Relaxed structures: Fm-3m PbTe(111) on F-43m AlP(111)A

6 cells of PbTe(111) on 8 of AlP(111)A, with [1-21] along [10-1]; the film is strained by −3.1% and −3.1% in the plane and +3.9% along its normal. The learned potential PET-MAD placed the film on the substrate, for up to three pairs of terminations. DFT then relaxed up to 6 Å on each side of the interface, with the rest of the substrate held and the rest of the film rigid, and the same atoms of each slab alone.

The interface (56 Al, 56 P, 36 Pb and 36 Te atoms), relaxed in r2SCAN+rVV10:
184
Lattice="7.7267 0 0 0 13.383 0 0 0 60.48" pbc="T T F"
Al 1.931 1.122 7.742
Al 5.794 7.813 7.742
P 1.929 5.578 8.471
P 5.793 12.269 8.471
P 0.09 2.179 8.636
P 3.769 2.178 8.641
P 5.795 5.691 8.637
P 3.953 8.87 8.636
P 7.633 8.87 8.641
P 1.931 12.383 8.637
Al 5.792 3.353 9.16
Al 1.929 10.045 9.16
Al 1.93 3.514 9.516
Al 0.144 6.611 9.517
Al 3.718 6.611 9.514
Al 5.793 10.206 9.516
Al 4.007 13.302 9.517
Al 7.582 13.302 9.514
P 5.795 3.346 11.629
P 1.932 10.038 11.629
P 1.932 3.352 11.855
P 0.006 6.688 11.855
P 3.858 6.688 11.855
P 5.796 10.043 11.855
P 3.869 13.38 11.855
P 7.722 13.38 11.855
Al 1.932 1.115 12.579
Al 5.795 1.115 12.579
Al 0 4.461 12.579
Al 3.863 4.461 12.579
Al 1.932 7.807 12.579
Al 5.795 7.807 12.579
Al 0 11.152 12.579
Al 3.863 11.152 12.579
P 1.932 1.115 14.945
P 5.795 1.115 14.945
P 0 4.461 14.945
P 3.863 4.461 14.945
P 1.932 7.807 14.945
P 5.795 7.807 14.945
P 0 11.152 14.945
P 3.863 11.152 14.945
Al 0 2.231 15.733
Al 3.863 2.231 15.733
Al 1.932 5.576 15.733
Al 5.795 5.576 15.733
Al 0 8.922 15.733
Al 3.863 8.922 15.733
Al 1.932 12.268 15.733
Al 5.795 12.268 15.733
P 0 2.231 18.099
P 3.863 2.231 18.099
P 1.932 5.576 18.099
P 5.795 5.576 18.099
P 0 8.922 18.099
P 3.863 8.922 18.099
P 1.932 12.268 18.099
P 5.795 12.268 18.099
Al 0 0 18.887
Al 3.863 0 18.887
Al 1.932 3.346 18.887
Al 5.795 3.346 18.887
Al 0 6.691 18.887
Al 3.863 6.691 18.887
Al 1.932 10.037 18.887
Al 5.795 10.037 18.887
P 0 0 21.253
P 3.863 0 21.253
P 1.932 3.346 21.253
P 5.795 3.346 21.253
P 0 6.691 21.253
P 3.863 6.691 21.253
P 1.932 10.037 21.253
P 5.795 10.037 21.253
Al 1.932 1.115 22.042
Al 5.795 1.115 22.042
Al 0 4.461 22.042
Al 3.863 4.461 22.042
Al 1.932 7.807 22.042
Al 5.795 7.807 22.042
Al 0 11.152 22.042
Al 3.863 11.152 22.042
P 1.931 1.125 24.39
P 5.801 1.098 24.398
P 0.008 4.471 24.418
P 3.847 4.467 24.432
P 1.948 7.832 24.425
P 5.804 7.798 24.41
P 3.883 11.167 24.42
P 7.713 11.161 24.423
Al 3.876 2.211 25.164
Al 7.719 2.224 25.198
Al 1.926 5.621 25.241
Al 5.79 5.575 25.212
Al 3.899 8.931 25.216
Al 7.722 8.924 25.196
Al 1.934 12.284 25.207
Al 5.799 12.283 25.319
P 0.01 1.977 27.547
P 1.75 12.436 27.536
P 3.871 2.186 27.578
P 5.783 5.58 27.587
P 1.945 5.661 27.634
P 0.007 8.909 27.615
P 3.933 8.891 27.614
Al 1.828 3.378 27.739
Al 2.012 10.171 27.714
P 6.002 12.469 27.683
Al 5.918 3.31 27.874
Al 5.799 10.233 27.932
Al 3.855 13.207 28.164
Al 7.692 6.63 28.449
Pb 3.925 6.635 29.325
Pb 1.663 2.116 30.331
Pb 1.646 10.92 30.394
Te 3.479 13.211 31.039
Te 7.108 6.632 31.064
Te 6.779 2.086 31.626
Te 6.755 11.066 31.619
Te 3.208 4.32 31.732
Te 3.192 8.816 31.866
Pb 0.443 4.455 33.186
Pb 0.41 8.717 33.252
Pb 0.351 13.278 33.523
Pb 4.311 2.205 33.725
Pb 4.289 6.551 33.74
Pb 4.305 10.956 33.762
Te 1.739 2.165 35.475
Te 5.696 4.314 35.5
Te 1.787 6.572 35.485
Te 5.677 8.822 35.523
Te 1.738 11.006 35.505
Te 5.733 13.282 35.525
Pb 6.936 2.117 37.428
Pb 3.073 4.348 37.428
Pb 6.936 6.578 37.428
Pb 3.073 8.809 37.428
Pb 6.936 11.039 37.428
Pb 3.073 13.27 37.428
Te 4.361 2.117 39.38
Te 0.497 4.348 39.38
Te 4.361 6.578 39.38
Te 0.497 8.809 39.38
Te 4.361 11.039 39.38
Te 0.497 13.27 39.38
Pb 1.785 2.117 41.331
Pb 5.648 4.348 41.331
Pb 1.785 6.578 41.331
Pb 5.648 8.809 41.331
Pb 1.785 11.039 41.331
Pb 5.648 13.27 41.331
Te 6.936 2.117 43.282
Te 3.073 4.348 43.282
Te 6.936 6.578 43.282
Te 3.073 8.809 43.282
Te 6.936 11.039 43.282
Te 3.073 13.27 43.282
Pb 4.361 2.117 45.234
Pb 0.497 4.348 45.234
Pb 4.361 6.578 45.234
Pb 0.497 8.809 45.234
Pb 4.361 11.039 45.234
Pb 0.497 13.27 45.234
Te 1.785 2.117 47.185
Te 5.648 4.348 47.185
Te 1.785 6.578 47.185
Te 5.648 8.809 47.185
Te 1.785 11.039 47.185
Te 5.648 13.27 47.185
Pb 3.112 4.349 48.972
Pb 3.112 8.81 48.972
Pb 3.112 13.271 48.972
Pb 7.003 2.12 49.322
Pb 7.003 6.582 49.322
Pb 7.003 11.043 49.322
Te 0.531 4.35 51.119
Te 0.531 8.811 51.119
Te 0.531 13.272 51.119
Te 4.327 2.117 51.164
Te 4.327 6.578 51.164
Te 4.327 11.039 51.164
Pb 5.741 4.35 52.67
Pb 5.741 8.811 52.67
Pb 5.741 13.272 52.67

The strained slab of Fm-3m PbTe(111) alone (36 Pb and 36 Te atoms), relaxed in r2SCAN+rVV10:
72
Lattice="7.7267 0 0 0 13.383 0 0 0 35.84" pbc="T T F"
Pb 1.702 2.126 6.725
Pb 1.702 6.587 6.725
Pb 1.702 11.048 6.725
Te 3.187 4.357 8.138
Te 3.187 8.818 8.138
Te 3.187 13.279 8.138
Te 6.866 2.127 8.205
Te 6.866 6.588 8.205
Te 6.866 11.049 8.205
Pb 0.462 4.357 9.961
Pb 0.462 8.818 9.961
Pb 0.462 13.279 9.961
Pb 4.346 2.126 10.33
Pb 4.346 6.587 10.33
Pb 4.346 11.048 10.33
Te 1.781 2.126 12.115
Te 5.692 4.357 12.062
Te 1.781 6.587 12.115
Te 5.692 8.818 12.062
Te 1.781 11.048 12.115
Te 5.692 13.279 12.062
Pb 6.947 2.126 14.021
Pb 3.084 4.356 14.021
Pb 6.947 6.587 14.021
Pb 3.084 8.818 14.021
Pb 6.947 11.048 14.021
Pb 3.084 13.279 14.021
Te 4.372 2.126 15.972
Te 0.509 4.356 15.972
Te 4.372 6.587 15.972
Te 0.509 8.818 15.972
Te 4.372 11.048 15.972
Te 0.509 13.279 15.972
Pb 1.796 2.126 17.923
Pb 5.66 4.356 17.923
Pb 1.796 6.587 17.923
Pb 5.66 8.818 17.923
Pb 1.796 11.048 17.923
Pb 5.66 13.279 17.923
Te 6.947 2.126 19.875
Te 3.084 4.356 19.875
Te 6.947 6.587 19.875
Te 3.084 8.818 19.875
Te 6.947 11.048 19.875
Te 3.084 13.279 19.875
Pb 4.372 2.126 21.826
Pb 0.509 4.356 21.826
Pb 4.372 6.587 21.826
Pb 0.509 8.818 21.826
Pb 4.372 11.048 21.826
Pb 0.509 13.279 21.826
Te 1.796 2.126 23.777
Te 5.66 4.356 23.777
Te 1.796 6.587 23.777
Te 5.66 8.818 23.777
Te 1.796 11.048 23.777
Te 5.66 13.279 23.777
Pb 3.123 4.358 25.565
Pb 3.123 8.819 25.565
Pb 3.123 13.28 25.565
Pb 7.014 2.129 25.914
Pb 7.014 6.59 25.914
Pb 7.014 11.051 25.914
Te 0.542 4.359 27.711
Te 0.542 8.82 27.711
Te 0.542 13.281 27.711
Te 4.338 2.126 27.757
Te 4.338 6.587 27.757
Te 4.338 11.048 27.757
Pb 5.753 4.359 29.262
Pb 5.753 8.82 29.262
Pb 5.753 13.281 29.262

The interface (56 Al, 56 P, 36 Pb and 36 Te atoms), relaxed in r2SCAN+rVV10:
184
Lattice="7.7267 0 0 0 13.383 0 0 0 60.48" pbc="T T F"
P 3.901 2.259 7.439
P 7.685 2.257 7.438
P 5.793 5.533 7.437
P 3.822 8.949 7.438
P 0.037 8.951 7.439
P 1.93 12.225 7.437
Al 0.399 0.234 8.431
Al 3.464 0.234 8.431
Al 1.93 2.893 8.431
Al 5.794 3.351 8.398
Al 4.262 6.926 8.431
Al 7.328 6.926 8.431
Al 5.794 9.584 8.431
Al 1.931 10.042 8.398
P 1.931 3.374 10.749
P 3.843 6.683 10.748
P 5.795 10.065 10.749
P 7.707 13.375 10.748
P 5.795 3.35 10.776
P 0.021 6.683 10.751
P 1.932 10.041 10.776
P 3.884 13.375 10.751
Al 1.932 1.119 11.544
Al 5.796 1.139 11.537
Al 3.88 4.456 11.537
Al 7.71 4.455 11.537
Al 1.932 7.83 11.537
Al 5.795 7.811 11.544
Al 0.017 11.147 11.537
Al 3.846 11.146 11.537
P 1.932 1.115 13.91
P 5.795 1.115 13.91
P 0 4.461 13.91
P 3.863 4.461 13.91
P 1.932 7.807 13.91
P 5.795 7.807 13.91
P 0 11.152 13.91
P 3.863 11.152 13.91
Al 0 2.231 14.699
Al 3.863 2.231 14.699
Al 1.932 5.576 14.699
Al 5.795 5.576 14.699
Al 0 8.922 14.699
Al 3.863 8.922 14.699
Al 1.932 12.268 14.699
Al 5.795 12.268 14.699
P 0 2.231 17.065
P 3.863 2.231 17.065
P 1.932 5.576 17.065
P 5.795 5.576 17.065
P 0 8.922 17.065
P 3.863 8.922 17.065
P 1.932 12.268 17.065
P 5.795 12.268 17.065
Al 0 0 17.853
Al 3.863 0 17.853
Al 1.932 3.346 17.853
Al 5.795 3.346 17.853
Al 0 6.691 17.853
Al 3.863 6.691 17.853
Al 1.932 10.037 17.853
Al 5.795 10.037 17.853
P 0 0 20.219
P 3.863 0 20.219
P 1.932 3.346 20.219
P 5.795 3.346 20.219
P 0 6.691 20.219
P 3.863 6.691 20.219
P 1.932 10.037 20.219
P 5.795 10.037 20.219
Al 1.932 1.115 21.008
Al 5.795 1.115 21.008
Al 0 4.461 21.008
Al 3.863 4.461 21.008
Al 1.932 7.807 21.008
Al 5.795 7.807 21.008
Al 0 11.152 21.008
Al 3.863 11.152 21.008
P 7.667 4.424 23.343
P 1.904 7.853 23.348
P 1.97 1.099 23.433
P 5.839 1.152 23.4
P 3.857 4.445 23.357
P 5.749 7.833 23.402
P 3.795 11.128 23.402
P 0.068 11.185 23.371
Al 1.879 5.588 23.939
Al 5.786 12.239 23.972
Al 5.768 5.588 24.145
Al 7.694 8.961 24.143
Al 3.892 2.234 24.233
Al 0.075 2.239 24.268
Al 3.808 8.909 24.281
Al 1.95 12.297 24.388
P 1.82 5.645 26.214
P 5.812 12.203 26.259
P 5.718 5.59 26.529
P 7.68 9.001 26.524
P 3.943 2.282 26.643
P 0.241 2.315 26.688
P 3.713 8.819 26.734
P 1.96 12.36 26.886
Al 7.67 6.733 27.04
Al 5.67 10.041 27.118
Al 5.949 3.359 27.221
Al 4.165 0.031 27.43
Al 7.514 0.055 27.4
Al 3.676 6.456 27.404
Al 2.193 3.713 27.484
Al 1.822 10.07 27.568
P 5.873 0.128 29.161
P 3.142 5.097 29.29
Pb 0.934 6.594 29.632
Pb 5.936 10.865 29.877
Pb 6.42 2.606 30.198
Te 1.286 9.7 30.154
Te 0.579 0.92 31.771
Te 4.328 7.585 31.896
Te 4.254 3.016 32.078
Te 0.378 5.326 32.105
Te 4.328 11.888 32.059
Pb 5.741 0.841 33.695
Pb 5.46 5.404 33.719
Pb 1.877 7.492 33.807
Pb 5.531 9.613 33.821
Pb 1.652 2.965 33.865
Pb 1.717 12.026 34.049
Te 3.07 0.804 35.705
Te 2.982 5.396 35.77
Te 3.131 9.82 35.754
Te 6.889 3.076 35.857
Te 6.931 7.531 35.91
Te 6.953 12.005 35.862
Pb 0.484 0.856 37.734
Pb 4.347 3.086 37.734
Pb 0.484 5.317 37.734
Pb 4.347 7.547 37.734
Pb 0.484 9.778 37.734
Pb 4.347 12.008 37.734
Te 5.635 0.856 39.686
Te 1.772 3.086 39.686
Te 5.635 5.317 39.686
Te 1.772 7.547 39.686
Te 5.635 9.778 39.686
Te 1.772 12.008 39.686
Pb 3.059 0.856 41.637
Pb 6.923 3.086 41.637
Pb 3.059 5.317 41.637
Pb 6.923 7.547 41.637
Pb 3.059 9.778 41.637
Pb 6.923 12.008 41.637
Te 0.484 0.856 43.589
Te 4.347 3.086 43.589
Te 0.484 5.317 43.589
Te 4.347 7.547 43.589
Te 0.484 9.778 43.589
Te 4.347 12.008 43.589
Pb 5.635 0.856 45.54
Pb 1.772 3.086 45.54
Pb 5.635 5.317 45.54
Pb 1.772 7.547 45.54
Pb 5.635 9.778 45.54
Pb 1.772 12.008 45.54
Te 3.059 0.856 47.491
Te 6.923 3.086 47.491
Te 3.059 5.317 47.491
Te 6.923 7.547 47.491
Te 3.059 9.778 47.491
Te 6.923 12.008 47.491
Pb 0.523 0.857 49.279
Pb 0.523 5.318 49.279
Pb 0.523 9.779 49.279
Pb 4.414 3.09 49.628
Pb 4.414 7.551 49.628
Pb 4.414 12.012 49.628
Te 5.669 0.859 51.425
Te 5.669 5.32 51.425
Te 5.669 9.781 51.425
Te 1.738 3.086 51.471
Te 1.738 7.547 51.471
Te 1.738 12.008 51.471
Pb 3.152 0.858 52.976
Pb 3.152 5.319 52.976
Pb 3.152 9.78 52.976
